Relaxed structures from a DFT study of these cases:
- a full inhibitor layer of butanethiol (bound by BuSH → C4H9S* + ½ H2) on bare Mo(110)
- an inhibitor layer of butanethiol (bound by BuSH → C4H9S* + ½ H2) on bare Mo(110)

They can include metastable forms and reference structures, such as a clean host or a free molecule. Learned potentials proposed many of the starting structures, and made any amorphous part.

A slab (C32H72Mo88S8), relaxed in r2SCAN+rVV10 with the first 44 atoms held:
200
Lattice="12.9631 0 0 -6.1003 11.8623 0 0 0 27.5" pbc="T T F"
Mo 6.482 0 6
Mo 9.15 0.539 6
Mo 11.819 1.078 6
Mo 1.525 1.618 6
Mo 4.194 2.157 6
Mo 6.863 2.696 6
Mo 9.532 3.235 6
Mo -0.762 3.774 6
Mo 1.906 4.314 6
Mo 4.575 4.853 6
Mo 7.244 5.392 6
Mo -3.05 5.931 6
Mo -0.381 6.47 6
Mo 2.288 7.01 6
Mo 4.957 7.549 6
Mo 7.625 8.088 6
Mo -2.669 8.627 6
Mo 0 9.166 6
Mo 2.669 9.706 6
Mo 5.338 10.245 6
Mo -4.957 10.784 6
Mo -2.288 11.323 6
Mo 0 0 8.223
Mo 2.669 0.539 8.223
Mo 5.338 1.078 8.223
Mo 8.007 1.618 8.223
Mo 10.676 2.157 8.223
Mo 0.381 2.696 8.223
Mo 3.05 3.235 8.223
Mo 5.719 3.774 8.223
Mo 8.388 4.314 8.223
Mo -1.906 4.853 8.223
Mo 0.763 5.392 8.223
Mo 3.431 5.931 8.223
Mo 6.1 6.47 8.223
Mo 8.769 7.01 8.223
Mo -1.525 7.549 8.223
Mo 1.144 8.088 8.223
Mo 3.813 8.627 8.223
Mo 6.482 9.166 8.223
Mo -3.813 9.706 8.223
Mo -1.144 10.245 8.223
Mo 1.525 10.784 8.223
Mo 4.194 11.323 8.223
Mo 9.147 0.542 10.447
Mo 11.8 1.096 10.436
Mo 1.546 1.602 10.442
Mo 6.834 2.72 10.435
Mo 1.884 4.344 10.437
Mo 7.26 5.37 10.432
Mo -3.054 5.953 10.438
Mo 4.97 7.546 10.45
Mo 2.647 9.725 10.426
Mo 5.356 10.225 10.437
Mo -2.309 11.336 10.427
Mo 0.386 11.844 10.436
Mo 4.184 2.163 10.458
Mo 9.551 3.23 10.475
Mo -0.779 3.766 10.467
Mo 4.55 4.856 10.47
Mo -0.378 6.47 10.477
Mo 2.302 7.001 10.453
Mo 7.603 8.096 10.454
Mo -2.66 8.616 10.457
Mo 0.008 9.166 10.462
Mo -4.953 10.778 10.47
Mo 7.978 1.596 12.54
Mo 3.817 8.65 12.54
Mo 5.323 1.047 12.568
Mo 0.396 2.696 12.58
Mo 3.054 3.269 12.622
Mo 8.39 4.325 12.629
Mo -1.895 4.832 12.63
Mo 0.839 5.414 12.612
Mo 6.147 6.453 12.566
Mo 8.794 6.978 12.629
Mo 1.143 8.064 12.621
Mo -3.798 9.692 12.581
Mo -1.137 10.239 12.575
Mo 4.224 11.272 12.573
Mo 6.853 11.84 12.568
Mo 5.763 3.753 12.71
Mo 3.433 5.925 12.686
Mo -1.512 7.53 12.706
Mo 6.483 9.141 12.744
Mo 1.536 10.799 12.739
Mo 2.649 0.526 12.766
Mo 10.629 2.088 12.759
S 4.891 7.515 14.332
S 9.156 0.576 14.351
S 4.03 2.003 14.387
S -0.999 3.412 14.373
S 0.211 9.516 14.419
S -4.829 11.029 14.425
S -2.809 6.649 14.622
S 7.224 3.73 14.696
H 7.467 6.004 15.525
H -2.535 8.837 15.641
H 1.338 4.104 15.833
H 0.199 11.324 15.947
H 1.209 0.954 15.986
H 4.223 3.703 16.006
C 7.192 5.054 15.991
H 0.313 5.515 15.972
C -2.791 7.854 16.043
C 9.082 1.025 16.145
H 8.967 2.11 16.118
C 4.041 2.633 16.144
C 0.192 10.246 16.128
C -0.725 3.652 16.186
C 4.693 7.613 16.172
C -4.908 11.734 16.154
H 3.724 8.096 16.323
H 11.199 0.913 16.405
C 0.496 4.522 16.401
H 6.163 5.122 16.355
H -3.82 7.892 16.413
H 5.848 9.399 16.42
H 8.156 0.594 16.531
H 3.019 2.504 16.512
H 4.633 6.585 16.534
H 6.782 7.919 16.543
H -0.781 9.976 16.546
H -5.892 11.456 16.538
H 6.052 2.04 16.557
H -0.591 2.656 16.615
H -1.637 4.101 16.587
H 2.284 10.076 16.571
H -2.829 11.419 16.571
H 9.16 4.613 16.688
H -0.8 7.441 16.72
C 5.826 8.378 16.821
C 10.294 0.613 16.946
C 1.324 9.801 17.026
H 4.244 11.383 17.043
C 5.076 2.011 17.056
C 8.144 4.653 17.102
C -1.824 7.373 17.111
H 1.322 8.707 17.108
C -3.795 11.278 17.071
H 4.84 0.958 17.24
H -2.004 6.309 17.306
H -3.895 10.205 17.261
H 7.903 3.635 17.43
H 2.963 5.109 17.572
H 1.924 6.525 17.663
C 0.87 4.643 17.874
H 8.385 6.591 17.996
C 2.091 5.529 18.08
H 2.474 1.241 18.196
H 10.167 2.356 18.193
H 5.403 3.816 18.173
H -1.78 9.213 18.222
C 10.259 1.272 18.325
H 1.062 3.643 18.283
C 8.119 5.578 18.311
C 5.684 8.408 18.339
H 1.167 11.518 18.314
C 2.277 0.182 18.394
C 5.152 2.769 18.382
H 0.019 5.045 18.436
C -1.933 8.148 18.418
C 1.188 10.427 18.413
H 4.743 8.9 18.6
H 6.953 10.134 18.638
H -0.572 1.325 18.676
H 7.096 5.638 18.703
H 5.602 7.381 18.714
H 1.268 0.14 18.813
H -2.954 8.061 18.806
H 7.787 8.596 18.827
H 0.216 10.146 18.833
H 9.353 0.953 18.853
H 7.164 2.139 18.893
H 4.163 2.785 18.854
H 10.084 5.018 19.037
C 6.846 9.116 19.019
H 3.265 10.372 19.022
H -1.823 11.478 19.023
H 2.34 5.641 19.138
H 0.08 7.706 19.098
C 11.485 0.964 19.169
H 5.497 11.751 19.325
C 6.173 2.186 19.351
C 9.061 5.112 19.413
C 2.293 10.021 19.375
C -2.837 11.518 19.428
C -0.945 7.675 19.476
H 2.348 8.934 19.476
H 5.9 1.172 19.652
H -3.106 10.508 19.743
H 8.762 4.132 19.793
H -1.154 6.645 19.775
H 6.71 9.176 20.101
H 11.429 1.44 20.15
H 3.285 0.291 20.316
H 6.254 2.792 20.256
H 9.079 5.808 20.255
H -0.99 8.296 20.374
H 2.132 10.443 20.37
